Relaxed structures from a DFT study of the etch step (*Si)3CH + HF(g) → (*Si)2CH2 + *SiF (HF breaking the C-Si back bond) on 4H-SiC(000-1), with one H on each top C atom

They can include metastable forms, forms that only their symmetry keeps from distorting, and reference structures, such as a clean host or a free molecule. Many lattices were held, and may come from another functional. Learned potentials proposed many of the starting structures, and made any amorphous part.

A slab (48 C, 1 F, 25 H and 48 Si atoms), relaxed in r2SCAN+rVV10 with the first 36 atoms held:
122
Lattice="10.6518 0 0 -5.3259 9.2248 0 0 0 27.5" pbc="T T F"
H 0 0 6
H 5.326 0 6
H 2.663 1.537 6
H 7.989 1.537 6
H 0 3.075 6
H 5.326 3.075 6
H -2.663 4.612 6
H 2.663 4.612 6
H 0 6.15 6
H 5.326 6.15 6
H -2.663 7.687 6
H 2.663 7.687 6
Si 0 0 7.491
Si 5.326 0 7.491
Si 2.663 1.537 7.491
Si 7.989 1.537 7.491
Si 0 3.075 7.491
Si 5.326 3.075 7.491
Si -2.663 4.612 7.491
Si 2.663 4.612 7.491
Si 0 6.15 7.491
Si 5.326 6.15 7.491
Si -2.663 7.687 7.491
Si 2.663 7.687 7.491
C 3.551 0 8.114
C 8.877 0 8.114
C 0.888 1.537 8.114
C 6.214 1.537 8.114
C -1.775 3.075 8.114
C 3.551 3.075 8.114
C 0.888 4.612 8.114
C 6.213 4.612 8.114
C -1.775 6.15 8.114
C 3.551 6.15 8.114
C -4.438 7.687 8.114
C 0.888 7.687 8.114
Si 3.551 0 10.005
Si 8.876 0 10.005
Si 0.888 1.537 10.005
Si 6.213 1.537 10.005
Si -1.775 3.075 10.005
Si 3.55 3.075 10.005
Si 0.888 4.612 10.005
Si 6.213 4.613 10.005
Si -1.775 6.15 10.005
Si 3.55 6.15 10.005
Si -4.439 7.688 10.005
Si 0.887 7.687 10.005
C 0 0 10.639
C 5.326 0 10.639
C 2.663 1.537 10.639
C 7.988 1.538 10.64
C 0 3.075 10.639
C 5.326 3.075 10.64
C -2.663 4.612 10.639
C 2.663 4.612 10.639
C 0 6.15 10.639
C 5.326 6.15 10.639
C -2.663 7.687 10.639
C 2.663 7.687 10.639
Si 0 0 12.522
Si 5.326 0 12.522
Si 2.662 1.537 12.522
Si 7.989 1.537 12.524
Si 0 3.074 12.522
Si 5.325 3.075 12.523
Si -2.663 4.613 12.522
Si 2.662 4.612 12.522
Si 0 6.15 12.522
Si 5.325 6.15 12.522
Si -2.663 7.688 12.522
Si 2.663 7.687 12.522
C 1.775 0 13.153
C 7.101 0 13.152
C -0.888 1.537 13.153
C 4.438 1.537 13.151
C 1.775 3.075 13.152
C 7.102 3.077 13.157
C -0.888 4.612 13.151
C 4.438 4.613 13.152
C -3.551 6.15 13.152
C 1.775 6.15 13.152
C -0.888 7.687 13.152
C 4.438 7.687 13.153
Si 1.774 0 15.044
Si -0.887 1.536 15.044
Si 4.436 1.534 15.041
Si 1.775 3.074 15.043
Si 7.099 3.069 15.045
Si -0.883 4.611 15.038
Si 4.435 4.613 15.043
Si 1.775 6.149 15.043
Si -3.554 6.154 15.04
Si -0.888 7.687 15.044
Si 4.437 7.687 15.044
Si 1.774 9.223 15.043
C 5.325 0 15.638
C 2.663 1.537 15.637
C 7.989 1.535 15.641
C -0.001 3.074 15.637
C 5.322 3.074 15.639
C -2.662 4.615 15.643
C 2.662 4.612 15.638
C -0.001 6.149 15.637
C 5.325 6.149 15.638
C -2.663 7.687 15.638
C 2.662 7.687 15.638
C 5.325 9.224 15.638
H 5.326 0.004 16.741
H 10.651 0 16.741
H 2.665 1.537 16.741
H 7.993 1.517 16.744
H -0.002 3.076 16.741
H 5.283 3.059 16.742
H 2.663 4.612 16.741
H -2.603 4.687 16.744
H 0 6.148 16.74
H 5.324 6.15 16.742
H -2.664 7.687 16.741
H 2.662 7.688 16.741
H 7.117 3.486 17.786
F 7.026 3.195 18.663

A slab (48 C, 1 F, 25 H and 48 Si atoms), relaxed in r2SCAN+rVV10 with the first 36 atoms held:
122
Lattice="10.6518 0 0 -5.3259 9.2248 0 0 0 27.5" pbc="T T F"
H 0 0 6
H 5.326 0 6
H 2.663 1.537 6
H 7.989 1.537 6
H 0 3.075 6
H 5.326 3.075 6
H -2.663 4.612 6
H 2.663 4.612 6
H 0 6.15 6
H 5.326 6.15 6
H -2.663 7.687 6
H 2.663 7.687 6
Si 0 0 7.491
Si 5.326 0 7.491
Si 2.663 1.537 7.491
Si 7.989 1.537 7.491
Si 0 3.075 7.491
Si 5.326 3.075 7.491
Si -2.663 4.612 7.491
Si 2.663 4.612 7.491
Si 0 6.15 7.491
Si 5.326 6.15 7.491
Si -2.663 7.687 7.491
Si 2.663 7.687 7.491
C 3.551 0 8.114
C 8.877 0 8.114
C 0.888 1.537 8.114
C 6.214 1.537 8.114
C -1.775 3.075 8.114
C 3.551 3.075 8.114
C 0.888 4.612 8.114
C 6.213 4.612 8.114
C -1.775 6.15 8.114
C 3.551 6.15 8.114
C -4.438 7.687 8.114
C 0.888 7.687 8.114
Si 3.551 0 10.004
Si 8.877 0 10.005
Si 0.888 1.537 10.005
Si 6.214 1.537 10.005
Si -1.775 3.075 10.005
Si 3.551 3.075 10.005
Si 0.888 4.612 10.005
Si 6.214 4.612 10.005
Si -1.776 6.15 10.005
Si 3.551 6.15 10.004
Si -4.439 7.688 10.005
Si 0.887 7.687 10.005
C 0 0 10.64
C 5.326 0 10.638
C 2.663 1.537 10.638
C 7.989 1.538 10.64
C 0 3.075 10.64
C 5.327 3.075 10.64
C -2.663 4.612 10.64
C 2.663 4.612 10.638
C 0 6.149 10.64
C 5.326 6.15 10.638
C -2.663 7.688 10.638
C 2.663 7.687 10.638
Si 0 0 12.524
Si 5.325 0 12.521
Si 2.663 1.537 12.522
Si 7.989 1.538 12.523
Si 0 3.075 12.523
Si 5.326 3.075 12.524
Si -2.663 4.612 12.524
Si 2.663 4.613 12.521
Si 0 6.15 12.523
Si 5.325 6.15 12.522
Si -2.663 7.688 12.521
Si 2.663 7.687 12.522
C 7.101 0 13.15
C 1.776 3.075 13.149
C -3.551 6.15 13.149
C 1.775 0 13.153
C -0.888 1.538 13.157
C 4.438 1.537 13.153
C 7.102 3.075 13.158
C -0.888 4.612 13.157
C 4.438 4.612 13.153
C 1.775 6.15 13.153
C -0.888 7.687 13.153
C 4.438 7.687 13.153
Si 1.776 -0.001 15.045
Si -0.885 1.533 15.048
Si 4.437 1.537 15.044
Si 1.778 3.075 15.038
Si 7.095 3.075 15.049
Si -0.884 4.618 15.049
Si 4.437 4.613 15.044
Si -3.552 6.153 15.037
Si 1.776 6.15 15.044
Si -0.887 7.688 15.044
Si 4.439 7.687 15.045
Si 1.774 9.222 15.037
C 5.327 0.001 15.638
C 2.662 1.538 15.638
C 7.988 1.535 15.644
C 0.003 3.075 15.643
C 5.322 3.075 15.643
C -2.664 4.615 15.645
C 2.662 4.612 15.638
C 5.327 6.149 15.638
C 0.002 6.153 15.643
C -2.663 7.686 15.638
C 2.663 7.689 15.638
C -5.325 9.222 15.643
H 5.331 0 16.741
H 2.66 1.541 16.741
H 7.957 1.477 16.746
H 0.064 3.074 16.745
H 5.321 3.075 16.746
H 2.66 4.609 16.741
H -2.698 4.677 16.746
H 5.331 6.15 16.741
H 0.002 6.154 16.746
H -2.665 7.683 16.741
H 2.661 7.692 16.741
H -5.324 9.222 16.746
H 8.848 3.097 17.562
F -1.779 3.083 18.491

A slab (48 C, 1 F, 25 H and 48 Si atoms), relaxed in r2SCAN+rVV10 with the first 36 atoms held:
122
Lattice="10.6518 0 0 -5.3259 9.2248 0 0 0 27.5" pbc="T T F"
H 0 0 6
H 5.326 0 6
H 2.663 1.537 6
H 7.989 1.537 6
H 0 3.075 6
H 5.326 3.075 6
H -2.663 4.612 6
H 2.663 4.612 6
H 0 6.15 6
H 5.326 6.15 6
H -2.663 7.687 6
H 2.663 7.687 6
Si 0 0 7.491
Si 5.326 0 7.491
Si 2.663 1.537 7.491
Si 7.989 1.537 7.491
Si 0 3.075 7.491
Si 5.326 3.075 7.491
Si -2.663 4.612 7.491
Si 2.663 4.612 7.491
Si 0 6.15 7.491
Si 5.326 6.15 7.491
Si -2.663 7.687 7.491
Si 2.663 7.687 7.491
C 3.551 0 8.114
C 8.877 0 8.114
C 0.888 1.537 8.114
C 6.214 1.537 8.114
C -1.775 3.075 8.114
C 3.551 3.075 8.114
C 0.888 4.612 8.114
C 6.213 4.612 8.114
C -1.775 6.15 8.114
C 3.551 6.15 8.114
C -4.438 7.687 8.114
C 0.888 7.687 8.114
Si 3.551 0 10.005
Si 8.877 0 10.005
Si 0.888 1.537 10.005
Si 6.213 1.537 10.005
Si -1.775 3.075 10.005
Si 3.551 3.075 10.005
Si 0.888 4.612 10.005
Si 6.214 4.613 10.005
Si -1.775 6.15 10.005
Si 3.55 6.15 10.005
Si -4.438 7.687 10.005
Si 0.888 7.687 10.005
C 0 0 10.639
C 5.326 0 10.639
C 2.663 1.537 10.639
C 7.989 1.538 10.639
C 0 3.075 10.639
C 5.327 3.075 10.64
C -2.663 4.612 10.64
C 2.663 4.612 10.639
C 0 6.15 10.639
C 5.326 6.15 10.639
C -2.663 7.687 10.639
C 2.663 7.687 10.639
Si 0.001 -0.001 12.522
Si 5.325 0 12.522
Si 2.663 1.538 12.523
Si 7.989 1.537 12.522
Si 0.001 3.076 12.522
Si 5.325 3.075 12.523
Si -2.662 4.614 12.523
Si 2.662 4.613 12.522
Si 0 6.15 12.523
Si 5.326 6.15 12.522
Si -2.663 7.688 12.522
Si 2.663 7.687 12.522
C 1.775 0 13.153
C 7.101 0 13.152
C -0.888 1.538 13.152
C 4.438 1.538 13.153
C 1.775 3.075 13.153
C 7.102 3.074 13.157
C -0.888 4.613 13.153
C 4.438 4.613 13.152
C 1.775 6.15 13.153
C -3.551 6.15 13.152
C -0.888 7.688 13.153
C 4.438 7.688 13.153
Si 1.775 0.001 15.045
Si -0.883 1.538 15.041
Si 4.437 1.537 15.044
Si 1.776 3.076 15.045
Si 7.099 3.079 15.045
Si -0.886 4.614 15.043
Si 4.437 4.615 15.043
Si 1.775 6.15 15.045
Si -3.552 6.152 15.042
Si -0.888 7.688 15.045
Si 4.438 7.688 15.045
Si 1.772 9.221 15.041
C -0.001 0.001 15.64
C 5.326 0.001 15.64
C 2.663 1.538 15.64
C 7.99 1.536 15.644
C -0.001 3.076 15.64
C 5.323 3.076 15.643
C -2.662 4.615 15.643
C 2.663 4.613 15.64
C 0 6.151 15.64
C 5.326 6.15 15.639
C -2.663 7.688 15.639
C 2.663 7.688 15.639
H 0.001 0.001 16.743
H 5.327 0.001 16.743
H 2.664 1.538 16.743
H 8.029 1.462 16.746
H -0.001 3.075 16.743
H 5.29 3.083 16.746
H 2.665 4.613 16.743
H -2.65 4.654 16.746
H -0.001 6.15 16.743
H 5.328 6.147 16.742
H -2.664 7.686 16.742
H 2.661 7.688 16.742
H 7.265 2.873 17.767
F 7.141 3.059 18.667

A slab (48 C, 1 F, 25 H and 48 Si atoms), relaxed in r2SCAN+rVV10 with the first 36 atoms held:
122
Lattice="10.6518 0 0 -5.3259 9.2248 0 0 0 27.5" pbc="T T F"
H 0 0 6
H 5.326 0 6
H 2.663 1.537 6
H 7.989 1.537 6
H 0 3.075 6
H 5.326 3.075 6
H -2.663 4.612 6
H 2.663 4.612 6
H 0 6.15 6
H 5.326 6.15 6
H -2.663 7.687 6
H 2.663 7.687 6
Si 0 0 7.491
Si 5.326 0 7.491
Si 2.663 1.537 7.491
Si 7.989 1.537 7.491
Si 0 3.075 7.491
Si 5.326 3.075 7.491
Si -2.663 4.612 7.491
Si 2.663 4.612 7.491
Si 0 6.15 7.491
Si 5.326 6.15 7.491
Si -2.663 7.687 7.491
Si 2.663 7.687 7.491
C 3.551 0 8.114
C 8.877 0 8.114
C 0.888 1.537 8.114
C 6.214 1.537 8.114
C -1.775 3.075 8.114
C 3.551 3.075 8.114
C 0.888 4.612 8.114
C 6.213 4.612 8.114
C -1.775 6.15 8.114
C 3.551 6.15 8.114
C -4.438 7.687 8.114
C 0.888 7.687 8.114
Si 3.551 0 10.005
Si 8.877 0 10.005
Si 0.888 1.537 10.004
Si 6.213 1.537 10.005
Si -1.775 3.075 10.005
Si 3.551 3.075 10.005
Si 0.888 4.612 10.005
Si 6.214 4.612 10.005
Si -1.775 6.149 10.005
Si 3.551 6.15 10.005
Si -4.439 7.687 10.005
Si 0.888 7.687 10.004
C 0 0 10.638
C 5.326 0 10.638
C 2.663 1.537 10.638
C 7.989 1.538 10.64
C 0 3.075 10.638
C 5.326 3.075 10.64
C -2.664 4.612 10.64
C 2.663 4.612 10.64
C 0 6.15 10.638
C 5.326 6.149 10.64
C -2.663 7.687 10.639
C 2.663 7.687 10.638
Si 0 0.001 12.522
Si 5.326 -0.001 12.521
Si 2.663 1.537 12.521
Si 7.989 1.537 12.523
Si 0.001 3.074 12.521
Si 5.326 3.075 12.523
Si -2.663 4.612 12.524
Si 2.662 4.612 12.523
Si 5.326 6.15 12.523
Si 0.001 6.15 12.521
Si -2.663 7.687 12.523
Si 2.662 7.687 12.522
C 4.438 1.537 13.15
C -0.887 4.612 13.149
C 4.438 7.688 13.15
C 1.775 0 13.153
C 7.101 0 13.153
C -0.888 1.537 13.153
C 1.776 3.075 13.152
C 7.101 3.076 13.157
C 4.439 4.613 13.157
C -3.551 6.149 13.157
C 1.775 6.15 13.153
C -0.888 7.687 13.152
Si 1.776 0.001 15.044
Si 7.102 -0.001 15.044
Si -0.887 1.536 15.044
Si 4.437 1.535 15.038
Si 1.775 3.075 15.044
Si 7.105 3.069 15.048
Si -0.884 4.612 15.036
Si 4.433 4.612 15.048
Si 1.774 6.15 15.045
Si -3.547 6.155 15.049
Si -0.887 7.688 15.044
Si 4.437 7.69 15.038
C 5.326 0.001 15.638
C 2.664 1.538 15.638
C 7.991 1.535 15.643
C -0.001 3.075 15.637
C 5.325 3.073 15.642
C -2.66 4.612 15.643
C 2.66 4.612 15.642
C -0.002 6.149 15.638
C 5.325 6.151 15.645
C -2.661 7.69 15.643
C 2.664 7.686 15.638
C -5.325 9.223 15.639
H 5.324 0.004 16.741
H 2.668 1.538 16.741
H 7.991 1.534 16.746
H 5.294 3.022 16.744
H -0.002 3.079 16.74
H -2.589 4.613 16.745
H 2.658 4.612 16.745
H -0.006 6.144 16.741
H 5.29 6.207 16.747
H -2.659 7.691 16.746
H 2.667 7.687 16.741
H 5.324 9.221 16.741
H 6.247 4.635 17.572
F 6.251 4.601 18.501
